Relaxed structures from a DFT study of interstitial H in amorphous In-Ga-Sn oxide (In:Ga:Sn = 4:1:1)

They can include metastable forms and reference structures, such as a clean host or a free molecule. Learned potentials proposed many of the starting structures, and made any amorphous part.

A periodic cell (Ga10HIn40O95Sn10, charge +1), relaxed in r2SCAN:
156
Lattice="12.6577 0 0 0 12.6577 0 0 0 12.6577" pbc="T T T"
O 5.383 1.867 0.038
O 2.687 3.658 0.057
Ga 3.173 12.021 0.429
O 1.034 7.174 0.581
Sn 1.106 2.379 0.675
In 7.09 0.752 0.822
O 2.732 1.099 0.812
O 4.052 8.644 0.916
O 1.557 11.062 0.87
O 12.342 1.009 1.026
O 12.621 4.05 1.023
O 6.586 6.57 0.988
O 10.056 8.019 1.012
O 11.311 10.913 1.129
O 9.145 0.074 1.226
Ga 11.827 7.295 1.21
Sn 4.006 2.713 1.273
In 1.968 8.957 1.322
H 11.705 10.014 1.309
In 9.122 10.592 1.347
In 7.021 4.421 1.375
O 7.341 9.419 1.467
O 10.087 2.621 1.554
O 4.91 4.478 1.566
In 4.513 6.586 1.598
O 4.366 11.498 1.692
In 8.236 7.482 1.905
O 7.423 2.515 2.004
O 12.569 8.882 2.042
Sn 0.095 12.082 2.113
O 8.704 5.336 2.27
In 5.363 9.615 2.296
O 2.088 3.022 2.468
In 10.655 4.293 2.52
In 1.217 5.057 2.475
O 11.847 6.053 2.569
O 6.633 0.072 2.792
O 2.796 6.34 2.809
In 9.821 1.126 2.978
O 4.559 1.799 2.994
Ga 4.847 12.443 3.184
O 1.639 12.622 3.272
O 2.686 9.319 3.357
O 5.144 7.799 3.463
O 9.128 10.505 3.451
O 11.477 12.628 3.649
Ga 12.439 8.759 3.835
In 6.631 2.129 3.873
O 8.103 7.552 3.995
In 2.558 1.785 4.133
O 6.401 4.304 4.061
O 5.433 10.771 4.051
O 11.014 2.54 4.199
O 10.792 8.075 4.248
O 0.483 4.699 4.388
O 0.265 10.422 4.406
In 2.405 11.046 4.414
In 7.469 11.448 4.389
O 8.4 0.871 4.493
In 8.095 5.47 4.514
In 3.051 7.589 4.522
O 10.058 4.925 4.56
Ga 9.255 9.072 4.674
O 3.822 0.116 4.751
In 11.717 6.159 4.923
O 0.792 7.604 4.916
Ga 11.877 1.044 5.184
In 4.767 4.537 5.304
In 6.27 7.921 5.302
O 3.094 3.377 5.45
O 7.6 9.579 5.515
O 0.96 1.667 5.649
Ga 10.294 3.347 5.76
O 4.392 6.546 5.804
O 6.076 1.9 5.909
Ga 11.967 10.638 5.928
O 10.231 10.057 6.106
O 8.471 3.402 6.237
In 1.044 3.803 6.166
O 7.276 6.224 6.335
O 2.585 11.205 6.439
O 6.999 12.077 6.43
In 4.965 0.218 6.534
O 10.487 1.505 6.494
O 12.251 12.294 6.535
In 8.141 1.293 6.576
O 11.576 4.331 6.654
O 2.645 8.429 6.703
O 11.37 7.249 6.857
O 1.249 5.86 7.004
Sn 0.772 7.809 7.073
O 5.386 8.828 7.08
O 5.186 4.343 7.333
In 1.556 0.141 7.443
O 12.53 9.568 7.386
In 7.226 4.446 7.616
In 6.943 10.302 7.591
Sn 3.531 9.9 7.787
O 3.525 1.086 7.891
O 8.476 8.895 7.939
Sn 10.503 9.154 7.94
In 4.578 6.902 8.036
O 4.965 11.332 8.096
In 10.845 0.262 8.235
In 3.754 3.196 8.243
O 1.71 3.458 8.187
In 10.929 5.689 8.155
O 8.785 0.724 8.493
O 8.977 5.247 8.607
O 0.102 0.958 8.743
Sn 1.332 5.32 8.949
In 8.133 7.178 8.909
O 10.642 10.895 8.944
O 2.345 11.14 8.952
O 3.342 5.523 9.1
O 6.262 6.383 9.25
O 0.77 7.358 9.151
O 10.335 7.658 9.313
O 3.868 8.565 9.28
O 7.289 3.309 9.39
O 12.113 4.76 9.482
O 7.495 10.924 9.598
In 4.099 12.512 9.76
O 5.957 0.846 9.898
Sn 7.92 0.153 10.248
O 4.335 3.251 10.274
Ga 0.69 1.009 10.46
In 8.658 4.37 10.59
O 2.409 0.499 10.777
O 9.946 0.167 10.903
Sn 6.112 2.629 10.921
In 1.657 10.891 10.905
O 1.392 5.551 11.032
O 8.479 6.567 11.036
In 10.922 10.949 11.057
O 12.656 12.037 11.116
In 3.41 4.893 11.213
Sn 0.625 7.524 11.221
O 6.269 8.715 11.257
O 11.907 9.06 11.319
Ga 7.348 10.158 11.32
In 4.166 8.832 11.371
O 0.31 2.473 11.459
O 10.245 3.527 11.485
In 6.406 6.559 11.483
In 10.06 7.907 11.492
O 2.035 8.945 11.541
O 3.799 11.079 11.534
O 7.917 1.756 11.612
In 12.119 4.443 11.576
O 9.171 9.883 11.814
O 6.854 4.386 11.853
O 4.343 6.571 11.937
O 11.569 6.477 11.996
O 7.155 11.841 12.03
In 10.103 1.616 12.421

A periodic cell (Ga10HIn40O95Sn10, charge +1), relaxed in HSE06:
156
Lattice="12.6577 0 0 0 12.6577 0 0 0 12.6577" pbc="T T T"
O 5.415 1.908 0.048
O 2.728 3.648 0.041
Ga 3.169 12.005 0.448
Sn 1.139 2.387 0.643
O 1.019 7.221 0.553
In 7.091 0.763 0.827
O 2.759 1.099 0.777
O 4.031 8.639 0.93
O 1.557 11.057 0.899
O 12.397 1.014 0.999
O 0.023 4.056 0.987
O 6.578 6.576 0.995
O 10.052 7.965 0.996
O 9.139 0.085 1.238
Ga 11.831 7.273 1.205
O 11.32 10.906 1.2
Sn 4.018 2.713 1.274
In 1.952 8.963 1.34
In 7.006 4.42 1.367
H 11.709 10.01 1.388
In 9.123 10.615 1.356
O 7.356 9.422 1.476
O 10.129 2.614 1.555
O 4.912 4.48 1.589
In 4.501 6.582 1.603
O 4.367 11.475 1.696
In 8.233 7.481 1.898
O 7.433 2.526 2.01
O 12.556 8.852 2.064
Sn 0.104 12.109 2.101
O 8.676 5.324 2.278
In 5.377 9.599 2.286
O 2.101 3.005 2.452
In 10.61 4.295 2.543
In 1.211 5.018 2.503
O 11.836 6.012 2.551
O 6.632 0.082 2.787
O 2.775 6.331 2.801
In 9.823 1.129 2.981
O 4.559 1.786 2.98
Ga 4.856 12.424 3.179
O 1.638 12.614 3.275
O 2.654 9.307 3.382
O 5.128 7.799 3.473
O 9.117 10.496 3.455
O 11.496 0.003 3.63
In 6.626 2.12 3.864
Ga 12.432 8.747 3.853
O 8.09 7.545 3.979
O 5.469 10.759 4.023
In 2.57 1.777 4.124
O 6.397 4.281 4.104
O 10.988 2.55 4.202
O 10.787 8.059 4.263
O 0.47 4.705 4.405
O 0.246 10.407 4.43
In 2.37 11.04 4.417
In 7.471 11.439 4.39
O 8.402 0.855 4.486
In 8.074 5.477 4.5
In 3.038 7.574 4.519
O 10.032 4.93 4.579
O 3.827 0.096 4.735
Ga 9.248 9.06 4.672
In 11.703 6.149 4.933
O 0.784 7.595 4.932
Ga 11.886 1.051 5.176
In 4.763 4.543 5.328
In 6.261 7.922 5.303
O 3.085 3.396 5.397
O 7.6 9.556 5.518
O 0.964 1.677 5.636
Ga 10.283 3.336 5.77
O 4.372 6.545 5.822
O 6.092 1.846 5.885
Ga 11.961 10.63 5.951
O 10.231 10.033 6.114
In 1.055 3.804 6.167
O 8.476 3.366 6.28
O 7.253 6.207 6.316
O 2.588 11.214 6.429
O 7 12.05 6.427
In 4.96 0.205 6.517
O 10.489 1.481 6.479
O 12.264 12.29 6.526
In 8.137 1.265 6.565
O 11.571 4.307 6.659
O 2.624 8.441 6.722
O 11.375 7.221 6.862
O 1.236 5.86 7.014
Sn 0.761 7.801 7.078
O 5.374 8.841 7.069
O 5.208 4.269 7.327
In 1.56 0.135 7.447
O 12.505 9.544 7.398
In 7.236 4.439 7.613
In 6.935 10.297 7.595
Sn 3.522 9.91 7.78
O 3.531 1.089 7.875
Sn 10.488 9.155 7.947
O 8.465 8.905 7.965
In 4.576 6.946 8.057
O 4.952 11.34 8.086
In 10.844 0.262 8.208
O 1.739 3.484 8.178
In 10.938 5.667 8.151
In 3.765 3.187 8.271
O 8.785 0.715 8.492
O 8.981 5.262 8.605
O 0.093 0.939 8.734
Sn 1.35 5.335 8.948
In 8.142 7.179 8.913
O 10.634 10.905 8.927
O 2.341 11.141 8.928
O 3.355 5.546 9.094
O 0.779 7.362 9.15
O 6.262 6.43 9.253
O 10.326 7.667 9.304
O 3.889 8.603 9.283
O 7.296 3.342 9.41
O 12.136 4.778 9.479
O 7.478 10.936 9.607
In 4.106 12.522 9.746
O 5.957 0.859 9.922
Sn 7.919 0.156 10.25
O 4.362 3.283 10.278
Ga 0.678 1.004 10.45
In 8.662 4.4 10.595
O 2.402 0.496 10.719
O 9.929 0.162 10.929
Sn 6.127 2.648 10.926
In 1.672 10.904 10.875
O 1.409 5.569 11.021
O 8.475 6.587 11.031
In 10.918 10.952 11.029
O 0.003 12.019 11.101
In 3.414 4.911 11.21
Sn 0.62 7.542 11.208
O 6.251 8.742 11.3
O 11.889 9.062 11.291
Ga 7.353 10.171 11.332
O 0.343 2.484 11.435
In 4.153 8.843 11.382
O 10.248 3.544 11.475
In 6.408 6.586 11.491
In 10.069 7.909 11.492
O 2.028 8.963 11.508
O 3.782 11.093 11.534
O 7.919 1.76 11.609
In 12.134 4.444 11.567
O 9.178 9.891 11.826
O 6.87 4.403 11.859
O 4.354 6.572 11.941
O 11.584 6.478 11.969
O 7.163 11.858 12.033
In 10.056 1.643 12.411

A periodic cell (Ga10In40O95Sn10), relaxed in r2SCAN:
155
Lattice="12.6577 0 0 0 12.6577 0 0 0 12.6577" pbc="T T T"
O 5.402 1.865 0.043
O 2.659 3.693 0.055
Ga 3.068 11.959 0.485
O 2.686 1.087 0.592
O 0.982 7.18 0.623
Sn 1.057 2.375 0.654
In 7.104 0.73 0.824
O 11.25 11.05 0.835
O 1.514 10.963 0.857
O 12.277 1.033 1.016
O 12.59 4.07 1.024
O 6.602 6.595 1.028
O 10.047 8.084 1.018
O 4.071 8.666 0.96
Sn 3.978 2.7 1.214
O 9.108 0.067 1.253
Ga 11.814 7.409 1.281
In 7.027 4.44 1.403
In 1.974 8.906 1.412
In 9.28 10.528 1.388
O 4.903 4.469 1.533
O 7.407 9.431 1.547
O 10.047 2.65 1.584
In 4.535 6.583 1.639
O 4.349 11.461 1.666
O 7.402 2.525 1.994
In 8.256 7.484 1.977
Sn 12.638 11.979 1.978
O 12.598 8.932 2.134
O 8.704 5.348 2.309
In 5.406 9.594 2.326
O 2.045 2.978 2.407
In 10.653 4.314 2.531
In 1.205 5.065 2.46
O 11.819 6.089 2.575
O 6.612 0.075 2.787
O 2.77 6.378 2.791
O 4.501 1.752 2.921
In 9.823 1.113 2.97
Ga 4.831 12.416 3.147
O 1.571 12.562 3.138
O 2.713 9.29 3.426
O 5.153 7.776 3.507
O 9.18 10.47 3.511
O 11.455 12.568 3.608
In 6.605 2.119 3.828
Ga 12.445 8.756 3.901
In 2.498 1.731 4.058
O 6.367 4.3 4.115
O 8.11 7.502 4.079
O 5.473 10.774 4.051
O 11.009 2.497 4.211
O 10.792 8.071 4.297
O 0.445 4.679 4.356
In 2.323 11.049 4.389
In 7.5 11.438 4.366
O 8.397 0.854 4.477
O 0.255 10.393 4.527
O 10.057 4.895 4.586
In 8.08 5.411 4.599
In 3.069 7.541 4.575
O 3.761 0.058 4.678
Ga 9.268 9.055 4.762
In 11.715 6.145 4.934
O 0.816 7.588 4.955
Ga 11.848 0.987 5.162
O 3.011 3.405 5.239
In 6.276 7.878 5.347
In 4.759 4.401 5.454
O 0.937 1.629 5.601
O 7.602 9.56 5.554
O 6.066 1.875 5.826
Ga 10.296 3.31 5.775
O 4.413 6.471 5.866
Ga 11.97 10.611 6.036
In 1.076 3.787 6.135
O 10.23 10.041 6.219
O 8.457 3.414 6.272
In 4.975 0.176 6.427
O 7.275 6.199 6.437
O 2.52 11.162 6.433
O 7.006 12.069 6.411
O 10.454 1.472 6.496
In 8.143 1.288 6.552
O 12.225 12.293 6.561
O 11.6 4.262 6.666
O 11.399 7.19 6.847
O 2.661 8.371 6.799
O 1.259 5.835 7
Sn 0.755 7.779 7.101
O 5.376 8.828 7.084
In 1.549 0.19 7.393
O 5.12 4.082 7.462
O 12.531 9.544 7.491
O 3.515 1.046 7.61
In 6.926 10.309 7.595
In 7.159 4.409 7.701
Sn 3.499 9.938 7.79
O 8.481 8.951 8.046
In 10.948 5.649 8.136
In 4.529 6.964 8.084
Sn 10.504 9.258 8.105
O 4.952 11.345 8.079
O 1.748 3.475 8.162
In 10.851 0.31 8.305
O 8.774 0.732 8.49
In 3.693 2.919 8.544
O 8.995 5.25 8.613
O 0.108 1.023 8.703
Sn 1.356 5.309 8.946
In 8.131 7.159 8.86
O 2.326 11.201 8.988
O 10.724 10.973 9.105
O 3.317 5.645 9.188
O 0.784 7.337 9.166
O 6.251 6.397 9.26
O 10.376 7.67 9.33
O 3.904 8.674 9.323
O 7.389 3.3 9.455
O 12.13 4.756 9.486
O 7.48 10.972 9.578
In 4.09 12.491 9.762
O 5.942 0.904 9.893
O 2.706 1.327 10.112
Sn 7.925 0.189 10.248
Ga 0.906 1.156 10.34
O 4.525 3.506 10.357
In 8.716 4.436 10.623
In 1.497 10.608 10.818
O 10.007 0.252 10.894
Sn 6.183 2.661 10.977
O 8.501 6.628 11.02
O 1.372 5.544 11.064
O 0.292 12.2 11.108
Sn 0.636 7.495 11.239
O 12.124 9.21 11.164
In 3.411 4.985 11.272
O 6.301 8.756 11.308
Ga 7.413 10.183 11.291
In 11.078 11.133 11.298
O 0.308 2.496 11.435
In 4.216 8.856 11.417
O 10.265 3.569 11.547
In 6.447 6.581 11.508
In 10.089 7.999 11.464
O 3.585 11.204 11.482
O 7.946 1.751 11.647
In 12.126 4.48 11.585
O 2.128 8.812 11.576
O 9.222 9.917 11.761
O 6.942 4.424 11.899
O 4.392 6.628 11.984
O 11.553 6.563 11.964
O 7.137 11.857 11.99
In 10.159 1.633 12.465

A periodic cell (Ga10In40O95Sn10), relaxed in HSE06:
155
Lattice="12.6577 0 0 0 12.6577 0 0 0 12.6577" pbc="T T T"
O 2.703 3.687 0.046
O 5.427 1.909 0.052
Ga 3.063 11.961 0.485
O 2.708 1.095 0.593
Sn 1.09 2.39 0.634
O 0.967 7.233 0.595
In 7.107 0.753 0.83
O 1.512 10.972 0.884
O 11.245 11.068 0.856
O 12.323 1.047 0.992
O 12.643 4.079 0.996
O 6.597 6.6 1.03
O 10.05 8.032 1.006
O 4.044 8.655 0.966
Sn 3.994 2.708 1.223
O 9.099 0.085 1.27
Ga 11.82 7.394 1.284
In 7.015 4.441 1.389
In 1.954 8.922 1.428
In 9.269 10.562 1.395
O 7.417 9.435 1.546
O 10.084 2.645 1.591
O 4.909 4.476 1.569
In 4.524 6.58 1.644
O 4.346 11.449 1.657
O 7.411 2.542 2.011
In 8.253 7.488 1.964
Sn 12.643 12.014 1.968
O 12.59 8.904 2.158
O 8.678 5.342 2.315
In 5.411 9.583 2.304
O 2.059 2.973 2.403
In 10.611 4.322 2.543
In 1.202 5.027 2.496
O 11.81 6.055 2.565
O 6.608 0.092 2.78
O 2.754 6.363 2.792
O 4.501 1.751 2.917
In 9.819 1.116 2.98
Ga 4.836 12.403 3.132
O 1.56 12.562 3.152
O 2.686 9.29 3.442
O 5.139 7.781 3.504
O 9.163 10.466 3.511
O 11.464 12.587 3.588
In 6.598 2.116 3.834
Ga 12.435 8.751 3.921
O 5.5 10.765 4.011
In 2.513 1.731 4.058
O 8.097 7.5 4.056
O 10.991 2.49 4.217
O 6.364 4.279 4.166
O 10.784 8.064 4.318
O 0.435 4.682 4.38
In 2.295 11.051 4.394
In 7.494 11.432 4.367
O 8.396 0.833 4.476
O 10.036 4.889 4.601
In 8.065 5.424 4.577
In 3.048 7.54 4.568
O 0.241 10.379 4.556
O 3.769 0.042 4.657
Ga 9.257 9.052 4.761
In 11.701 6.137 4.929
O 0.807 7.581 4.966
Ga 11.859 0.982 5.154
O 3.011 3.418 5.225
In 6.266 7.882 5.339
In 4.741 4.435 5.464
O 0.942 1.635 5.59
O 7.597 9.539 5.554
O 6.09 1.817 5.819
Ga 10.287 3.282 5.781
O 4.388 6.492 5.87
In 1.081 3.784 6.145
Ga 11.961 10.601 6.063
O 10.221 10.033 6.236
O 8.468 3.366 6.31
In 4.967 0.161 6.413
O 7.255 6.181 6.406
O 2.537 11.178 6.424
O 6.999 12.037 6.413
O 10.452 1.428 6.481
In 8.139 1.251 6.552
O 12.248 12.286 6.556
O 11.598 4.196 6.682
O 11.413 7.12 6.838
O 2.624 8.394 6.812
O 1.26 5.83 7.009
Sn 0.735 7.762 7.106
O 5.359 8.842 7.066
In 1.561 0.193 7.393
O 5.146 4.051 7.443
O 12.486 9.508 7.502
O 3.514 1.06 7.573
In 6.909 10.301 7.604
In 7.177 4.401 7.68
Sn 3.487 9.943 7.783
In 10.96 5.594 8.119
In 4.545 6.999 8.1
O 8.457 8.962 8.068
Sn 10.47 9.294 8.131
O 4.935 11.351 8.076
O 1.782 3.499 8.162
In 10.859 0.313 8.284
O 8.783 0.729 8.503
In 3.711 2.91 8.523
O 9.005 5.261 8.614
O 0.111 1.007 8.699
Sn 1.382 5.325 8.947
In 8.158 7.163 8.878
O 2.325 11.194 8.969
O 10.718 11 9.111
O 3.336 5.673 9.183
O 0.789 7.338 9.165
O 6.264 6.453 9.266
O 10.359 7.701 9.323
O 3.928 8.701 9.318
O 7.383 3.339 9.464
O 12.163 4.771 9.483
O 7.464 10.982 9.593
In 4.106 12.482 9.765
O 5.95 0.905 9.917
O 2.707 1.291 10.076
Sn 7.931 0.189 10.259
Ga 0.91 1.148 10.333
O 4.52 3.494 10.341
In 8.715 4.452 10.627
In 1.512 10.617 10.788
O 9.992 0.243 10.94
Sn 6.186 2.673 10.968
O 8.505 6.635 11.023
O 1.396 5.56 11.056
O 0.296 12.184 11.094
Sn 0.628 7.504 11.225
O 12.098 9.206 11.163
In 3.423 4.984 11.256
O 6.281 8.779 11.349
Ga 7.412 10.194 11.307
In 11.082 11.137 11.318
O 0.353 2.507 11.418
In 4.2 8.834 11.418
O 10.272 3.583 11.532
In 6.455 6.606 11.514
In 10.105 8.002 11.466
O 2.119 8.826 11.531
O 3.57 11.219 11.476
O 7.944 1.764 11.639
In 12.146 4.479 11.574
O 9.22 9.912 11.776
O 6.942 4.436 11.897
O 11.566 6.554 11.93
O 4.404 6.617 11.982
O 7.158 11.874 12.003
In 10.125 1.661 12.46

A periodic cell (Ga10In40O95Sn10), relaxed in r2SCAN:
155
Lattice="12.6577 0 0 0 12.6577 0 0 0 12.6577" pbc="T T T"
O 5.375 1.866 0.071
O 2.696 3.711 0.119
Ga 3.194 12.055 0.398
O 0.997 7.243 0.604
Sn 1.108 2.392 0.696
O 1.577 11.071 0.745
O 2.742 1.123 0.822
In 7.091 0.748 0.856
O 4.046 8.655 0.936
O 11.232 11.057 0.863
O 12.318 1.045 1.001
O 6.597 6.591 1.005
O 10.046 8.062 1.038
O 12.604 4.064 1.051
O 9.097 0.084 1.287
Sn 4.014 2.733 1.305
Ga 11.831 7.437 1.267
In 1.964 9.004 1.342
In 7.03 4.443 1.393
In 9.26 10.539 1.402
O 10.056 2.634 1.617
O 4.923 4.494 1.627
In 4.518 6.6 1.613
O 7.383 9.448 1.551
O 4.369 11.509 1.679
O 7.382 2.537 2.027
In 8.233 7.502 1.957
Sn 12.653 11.987 1.959
O 12.612 8.986 2.128
O 8.711 5.362 2.286
In 5.372 9.624 2.305
O 2.063 3.025 2.485
In 10.659 4.345 2.472
In 1.209 5.078 2.491
O 11.853 6.11 2.574
O 6.61 0.095 2.83
O 2.803 6.339 2.829
In 9.845 1.096 3.013
O 4.538 1.81 3.022
Ga 4.829 12.44 3.187
O 1.555 12.547 3.175
O 2.712 9.338 3.376
O 5.157 7.803 3.478
O 9.16 10.486 3.521
O 11.472 12.528 3.62
In 6.634 2.126 3.901
Ga 12.456 8.764 3.894
In 2.499 1.74 4.1
O 6.417 4.311 4.136
O 8.115 7.516 4.059
O 5.442 10.776 4.06
O 11.068 2.436 4.246
O 10.798 8.08 4.284
O 0.464 4.666 4.388
In 2.334 11.059 4.42
In 7.473 11.43 4.389
O 8.398 0.853 4.51
In 3.057 7.602 4.539
O 10.089 4.85 4.551
In 8.131 5.441 4.579
O 0.293 10.358 4.601
O 3.77 0.099 4.727
Ga 9.273 9.063 4.754
In 11.72 6.139 4.906
O 0.816 7.566 4.929
Ga 11.878 0.929 5.191
In 4.726 4.51 5.31
In 6.28 7.899 5.325
O 3.064 3.345 5.422
O 7.606 9.557 5.562
O 0.966 1.592 5.653
Ga 10.324 3.258 5.768
O 4.415 6.534 5.812
O 6.073 1.869 5.928
Ga 11.969 10.573 6.08
O 8.489 3.362 6.23
In 1.038 3.757 6.175
O 10.223 10.015 6.228
O 7.355 6.231 6.44
O 2.618 11.213 6.449
O 6.989 12.052 6.436
In 4.941 0.186 6.513
O 10.467 1.411 6.521
In 8.157 1.238 6.594
O 12.257 12.253 6.61
O 11.594 4.207 6.696
O 2.624 8.412 6.726
O 11.416 7.127 6.818
O 1.295 5.804 7.017
Sn 0.755 7.745 7.089
O 5.377 8.81 7.085
O 5.191 4.313 7.333
In 1.566 0.141 7.465
O 12.502 9.488 7.522
In 7.234 4.37 7.619
In 6.923 10.294 7.623
Sn 3.51 9.891 7.799
O 3.543 1.075 7.895
In 10.946 5.619 8.145
In 4.575 6.9 8.057
O 8.453 8.925 8.073
Sn 10.472 9.214 8.112
O 4.958 11.314 8.097
O 1.735 3.423 8.206
In 10.859 0.27 8.335
In 3.777 3.174 8.285
O 8.784 0.737 8.536
O 9 5.164 8.619
O 0.127 1.019 8.746
In 8.133 7.093 8.822
Sn 1.345 5.283 8.971
O 2.34 11.143 8.964
O 3.355 5.507 9.124
O 10.647 10.932 9.095
O 0.782 7.306 9.156
O 6.249 6.387 9.273
O 10.339 7.583 9.285
O 3.877 8.564 9.29
O 7.274 3.308 9.425
O 12.127 4.725 9.502
O 7.454 10.958 9.616
In 4.127 12.493 9.766
O 5.959 0.859 9.919
Sn 7.928 0.165 10.289
O 4.334 3.255 10.316
Ga 0.754 1.058 10.455
In 8.665 4.347 10.626
O 2.466 0.53 10.787
O 9.955 0.2 10.943
In 1.652 10.885 10.924
Sn 6.109 2.627 10.962
O 8.488 6.544 11.016
O 1.396 5.556 11.062
O 0.037 12.091 11.056
In 3.415 4.907 11.242
Sn 0.611 7.526 11.225
O 11.901 9.048 11.235
O 6.262 8.732 11.311
Ga 7.357 10.169 11.331
In 10.967 11.002 11.298
In 4.167 8.836 11.385
O 0.395 2.53 11.456
O 10.253 3.518 11.545
In 6.428 6.58 11.489
In 10.052 7.904 11.482
O 2.044 8.928 11.515
O 3.821 11.079 11.52
O 7.911 1.775 11.647
In 12.115 4.462 11.601
O 9.152 9.847 11.798
O 6.849 4.395 11.88
O 11.56 6.491 12.01
O 4.36 6.577 11.961
O 7.147 11.854 12.043
In 10.126 1.595 12.499

A periodic cell (Ga10HIn40O95Sn10, charge -1), relaxed in r2SCAN:
156
Lattice="12.6577 0 0 0 12.6577 0 0 0 12.6577" pbc="T T T"
O 2.667 3.671 0.017
Ga 3.057 11.947 0.462
O 2.675 1.077 0.572
Sn 1.06 2.385 0.632
O 0.995 7.151 0.616
In 7.101 0.66 0.754
O 1.526 10.959 0.899
O 11.297 11.073 0.874
O 12.288 1.049 1.013
O 12.599 4.081 0.998
O 10.048 8.06 1.029
O 4.048 8.637 0.992
O 6.595 6.566 1.071
O 9.116 0.068 1.221
Sn 3.986 2.672 1.171
Ga 11.814 7.375 1.263
In 7.019 4.412 1.398
In 1.966 8.894 1.413
In 9.312 10.525 1.391
O 4.89 4.441 1.507
O 10.051 2.657 1.56
In 4.522 6.559 1.638
O 7.433 9.416 1.644
O 4.364 11.455 1.62
O 7.388 2.477 1.928
In 8.263 7.463 1.991
Sn 0.006 12.008 1.999
O 12.596 8.89 2.116
O 8.699 5.312 2.317
In 5.414 9.572 2.309
O 2.049 2.984 2.388
In 1.201 5.063 2.453
In 10.659 4.295 2.56
O 11.814 6.071 2.573
O 6.615 0.046 2.736
O 2.768 6.361 2.799
In 9.822 1.121 2.943
O 4.503 1.73 2.882
Ga 4.825 12.403 3.112
O 1.592 12.592 3.15
O 2.699 9.278 3.434
O 5.147 7.759 3.514
O 9.233 10.512 3.505
O 11.468 12.622 3.612
In 6.597 2.097 3.775
Ga 12.454 8.759 3.886
O 6.358 4.26 4.041
O 5.445 10.779 4.022
In 2.521 1.756 4.054
O 8.143 7.485 4.091
O 10.986 2.543 4.199
O 10.805 8.08 4.303
In 7.5 11.446 4.31
O 8.393 0.877 4.444
O 0.445 4.693 4.357
In 2.349 11.054 4.372
O 0.259 10.421 4.46
O 10.054 4.925 4.602
In 8.065 5.375 4.56
In 3.074 7.531 4.575
O 3.775 0.071 4.661
Ga 9.279 9.077 4.748
In 11.715 6.16 4.953
O 0.815 7.601 4.957
Ga 11.854 1.036 5.157
O 3.042 3.43 5.228
In 6.291 7.86 5.323
O 7.575 9.59 5.449
In 4.816 4.408 5.464
O 0.942 1.675 5.587
O 6.067 1.874 5.783
Ga 10.296 3.346 5.792
O 4.37 6.456 5.88
Ga 11.982 10.65 5.977
In 1.102 3.817 6.126
O 10.248 10.101 6.165
O 8.464 3.438 6.301
O 7.131 6.102 6.313
In 4.994 0.169 6.405
O 2.537 11.164 6.413
O 7.028 12.074 6.371
In 8.138 1.314 6.527
O 10.473 1.501 6.489
O 12.25 12.32 6.532
O 11.594 4.326 6.67
O 2.681 8.388 6.792
O 11.406 7.246 6.87
O 1.261 5.86 6.992
Sn 0.775 7.809 7.097
O 5.415 8.818 7.064
In 1.561 0.189 7.378
O 12.553 9.582 7.434
O 5.141 4.064 7.472
In 7.006 10.273 7.508
O 3.518 1.051 7.566
In 7.17 4.49 7.742
O 8.562 8.795 7.726
Sn 3.533 9.942 7.773
Sn 10.527 9.233 8.034
In 4.561 6.968 8.085
O 4.976 11.347 8.051
O 1.753 3.495 8.153
In 10.918 5.706 8.157
In 10.854 0.29 8.297
O 8.781 0.736 8.457
In 3.696 2.909 8.522
O 8.96 5.357 8.648
O 0.115 1.004 8.695
Sn 1.364 5.33 8.936
O 2.338 11.192 8.963
In 8.167 7.303 9.058
O 10.718 10.943 9.079
O 3.328 5.658 9.179
O 0.821 7.369 9.159
O 6.285 6.42 9.28
O 3.949 8.69 9.316
O 7.407 3.3 9.446
O 10.441 7.702 9.363
O 12.131 4.793 9.473
O 7.535 10.947 9.463
In 4.102 12.474 9.748
O 5.951 0.89 9.853
O 2.718 1.319 10.068
Sn 7.933 0.155 10.203
Ga 0.92 1.155 10.328
O 4.525 3.49 10.337
H 8.225 8.717 10.274
In 8.709 4.421 10.646
O 10.041 0.26 10.844
In 1.477 10.573 10.767
Sn 6.186 2.641 10.951
O 1.38 5.549 11.05
O 12.219 9.274 11.136
O 0.33 12.207 11.117
O 8.554 6.488 11.207
Sn 0.642 7.503 11.235
Ga 7.516 10.066 11.154
In 3.426 4.981 11.253
In 11.112 11.153 11.314
O 0.327 2.507 11.408
In 4.207 8.869 11.435
O 10.288 3.536 11.505
In 10.035 8.027 11.479
O 6.241 8.786 11.538
O 3.562 11.204 11.458
O 7.947 1.715 11.614
In 12.125 4.491 11.567
In 6.461 6.598 11.555
O 2.146 8.804 11.588
O 6.9 4.386 11.9
O 11.554 6.603 11.948
O 9.32 10.01 11.887
O 7.18 11.779 11.886
O 4.395 6.609 11.996
In 10.152 1.624 12.442
O 5.386 1.799 12.652
